Relaxed surfaces of MgAlSiN3 (P21)

Miller indices refer to the conventional cell with roughly a = 5.4 Å, b = 5.0 Å, c = 5.4 Å, beta = 119.8°. A slab's termination, or an adsorbate's site, needn't be the most stable one. Unless it was free, the lattice is the bulk crystal's, which may come from another functional.

A (001) slab (6 Al, 6 Mg, 18 N and 6 Si atoms), relaxed in r2SCAN+rVV10:
36
Lattice="4.8461 0 0 0 5.4144 0 0 0 26.78" pbc="T T F"
Mg 2.395 3.189 7.1
N 1.871 5.158 7.123
N 4.428 3.174 7.26
Al 0.116 4.883 7.316
N 4.17 0.627 8.504
Si 2.409 0.453 8.585
Si 0 2.246 8.634
N 1.753 2.085 8.767
N 2.038 4.949 10.009
N 4.294 2.926 10.145
Al 2.428 3.146 10.199
Mg 4.765 4.967 10.253
Mg 2.348 0.454 11.836
Al 0.006 2.274 11.812
N 1.868 2.484 11.86
N 4.455 0.486 12.058
N 4.174 3.332 13.233
Si 2.423 3.163 13.355
Si 0 4.944 13.425
N 1.751 4.776 13.547
N 2.032 2.207 14.722
N 4.291 0.208 14.92
Mg 4.771 2.239 14.944
Al 2.429 0.419 14.968
Mg 2.342 3.14 16.527
Al 0.005 4.961 16.581
N 1.871 5.181 16.635
N 4.461 3.158 16.771
N 4.176 0.608 18.013
Si 2.423 0.447 18.146
Si 4.832 2.24 18.195
N 1.747 2.065 18.276
Al 2.539 3.225 19.464
N 2.005 4.933 19.52
N 4.294 2.949 19.657
Mg 4.819 4.918 19.68

A (100) slab (6 Al, 6 Mg, 18 N and 6 Si atoms), relaxed in r2SCAN+rVV10:
36
Lattice="4.8461 0 0 0 5.416 0 0 0 26.9713" pbc="T T F"
N 1.75 0.267 7.115
Mg 2.398 2.192 7.151
N 4.415 2.113 7.278
Si 0.175 0.58 7.466
N 4.274 4.923 8.54
Al 0.009 3.167 8.725
Al 2.416 4.975 8.688
N 1.869 3.196 8.935
N 2.035 0.61 10.197
Si 2.419 2.279 10.307
Mg 4.76 0.466 10.368
N 4.173 2.494 10.392
N 1.746 2.942 11.799
Si 4.841 3.134 11.893
Mg 2.344 4.958 11.934
N 4.45 4.791 12.074
N 4.285 2.203 13.243
Al 2.425 2.272 13.445
Al 0.002 0.448 13.526
N 1.862 0.517 13.728
N 2.027 3.346 14.897
Mg 4.767 3.179 15.037
Si 2.418 5.003 15.079
N 4.169 5.194 15.172
N 1.75 0.226 16.579
Mg 2.337 2.255 16.604
Si 4.842 0.441 16.665
N 4.458 2.11 16.774
N 4.292 4.941 18.036
Al 2.432 4.97 18.246
Al 4.839 3.161 18.283
N 1.851 3.214 18.431
Si 2.598 2.141 19.505
N 1.992 0.608 19.693
Mg 4.821 0.528 19.82
N 4.173 2.454 19.856

A (20-1) slab (8 Al, 8 Mg, 24 N and 8 Si atoms), relaxed in r2SCAN+rVV10:
48
Lattice="4.8461 0 0 0 9.3652 0 0 0 23.7056" pbc="T T F"
N 1.756 2.21 7.157
N 2.022 5.661 7.232
Mg 4.83 5.472 7.275
N 1.868 8.517 7.538
Si 0.204 2.289 7.618
Al 0.105 8.593 7.602
N 4.267 0.844 8.008
Al 2.414 0.81 8.127
Mg 2.377 3.906 8.079
N 4.417 3.698 8.24
Si 2.391 6.994 8.157
N 4.163 7.148 8.386
N 1.745 6.883 9.844
N 2.032 0.99 9.983
Si 0.007 6.99 10.032
Mg 4.761 0.799 10.118
Al 0.001 3.907 10.059
N 1.855 3.836 10.229
N 4.275 5.529 10.73
Si 2.405 2.362 10.934
Al 2.414 5.481 10.906
Mg 2.34 8.556 10.933
N 4.445 8.354 10.987
N 4.157 2.504 11.138
N 1.734 2.187 12.568
N 2.022 5.702 12.719
Si 4.828 2.329 12.771
Mg 4.763 5.5 12.773
Al 4.837 8.575 12.799
N 1.852 8.527 12.976
N 4.278 0.854 13.477
Al 2.424 0.784 13.647
Mg 2.338 3.892 13.588
N 4.455 3.701 13.723
Si 2.43 7.067 13.674
N 4.168 7.173 13.862
N 1.74 6.908 15.319
N 1.994 0.993 15.466
Si 4.814 7.062 15.548
Mg 4.8 0.785 15.626
Al 4.837 3.881 15.579
N 1.844 3.847 15.697
Si 2.627 2.402 16.088
Al 2.528 5.463 16.103
N 4.291 5.539 16.167
Mg 2.407 8.584 16.43
N 4.179 2.481 16.549
N 4.445 8.395 16.474

A (101) slab (8 Al, 8 Mg, 24 N and 8 Si atoms), relaxed in r2SCAN+rVV10:
48
Lattice="4.8461 0 0 0 9.3871 0 0 0 23.6502" pbc="T T F"
N 4.284 7.671 7.083
N 4.166 1.776 7.305
Mg 2.411 4.695 7.358
Al 2.574 7.818 7.432
N 4.441 4.609 7.495
Si 2.582 1.574 7.641
N 1.99 0.074 7.979
Mg 4.813 9.348 8.016
Al 4.825 6.285 8.107
N 1.735 2.917 8.227
Si 4.808 3.124 8.173
N 1.845 6.404 8.354
N 4.286 2.977 9.847
Al 2.436 3.142 10.045
Si 2.424 6.276 10
N 4.165 6.479 9.962
Mg 2.345 9.365 10.081
N 4.453 9.306 10.182
N 2.018 4.782 10.722
Al 4.839 1.567 10.923
Mg 4.772 4.708 10.877
Si 4.83 7.795 10.898
N 1.739 7.587 10.954
N 1.858 1.718 11.097
N 4.281 7.667 12.553
N 4.162 1.798 12.696
Al 2.416 7.818 12.727
Si 2.407 1.59 12.752
Mg 2.349 4.677 12.773
N 4.441 4.603 12.929
N 2.03 0.079 13.469
Mg 4.768 0.02 13.57
Si 0.001 3.109 13.65
Al 0.012 6.243 13.606
N 1.742 2.906 13.688
N 1.863 6.409 13.803
N 4.268 2.982 15.296
N 4.158 6.468 15.423
Al 2.402 3.101 15.543
Si 2.385 6.261 15.477
Mg 2.39 0.037 15.634
N 4.413 9.311 15.671
Si 0.159 7.811 16.009
Al 0.151 1.567 16.218
N 2.018 4.776 16.155
Mg 4.834 4.69 16.292
N 1.743 7.609 16.346
N 1.861 1.715 16.567

A (001) slab (10 Al, 10 Mg, 30 N and 10 Si atoms), relaxed in r2SCAN+rVV10 with the first 22 atoms held:
60
Lattice="4.8461 0 0 0 5.4144 0 0 0 36.1452" pbc="T T F"
N 1.754 4.775 13.535
N 2.037 2.212 14.729
N 4.294 0.221 14.888
Al 2.437 0.426 14.937
Mg 4.787 2.238 14.932
Mg 2.364 3.148 16.531
Al 0.014 4.96 16.525
N 1.871 5.165 16.575
N 4.46 3.174 16.733
N 4.177 0.611 17.928
Si 2.429 0.444 18.052
Si 0.005 2.22 18.093
N 1.754 2.053 18.217
N 2.037 4.905 19.412
N 4.294 2.914 19.57
Al 2.437 3.119 19.62
Mg 4.787 4.93 19.615
Mg 2.364 0.427 21.213
Al 0.014 2.238 21.208
N 1.871 2.443 21.257
N 4.46 0.452 21.416
N 4.177 3.304 22.611
Mg 2.398 3.184 7.089
N 1.871 5.152 7.107
N 4.431 3.169 7.246
Al 0.117 4.877 7.3
N 4.172 0.622 8.487
Si 2.411 0.446 8.57
Si 0.002 2.241 8.621
N 1.755 2.079 8.755
N 2.04 4.94 9.993
N 4.296 2.92 10.133
Al 2.43 3.139 10.19
Mg 4.768 4.96 10.233
Mg 2.351 0.447 11.817
Al 0.009 2.269 11.799
N 1.871 2.479 11.855
N 4.458 0.48 12.034
N 4.178 3.328 13.222
Si 2.426 3.16 13.351
Si 0.004 4.942 13.402
Si 2.427 3.137 22.743
Si 0.003 4.918 22.794
N 1.755 4.751 22.924
N 2.035 2.184 24.111
N 4.294 0.186 24.29
Al 2.432 0.395 24.346
Mg 4.774 2.217 24.328
Mg 2.345 3.118 25.912
Al 0.007 4.94 25.956
N 1.873 5.158 26.013
N 4.463 3.138 26.153
N 4.178 0.586 27.39
Si 2.425 0.424 27.524
Si 4.834 2.218 27.575
N 1.749 2.042 27.658
Al 2.54 3.201 28.846
N 2.008 4.91 28.899
N 4.294 2.926 29.038
Mg 4.821 4.895 29.056
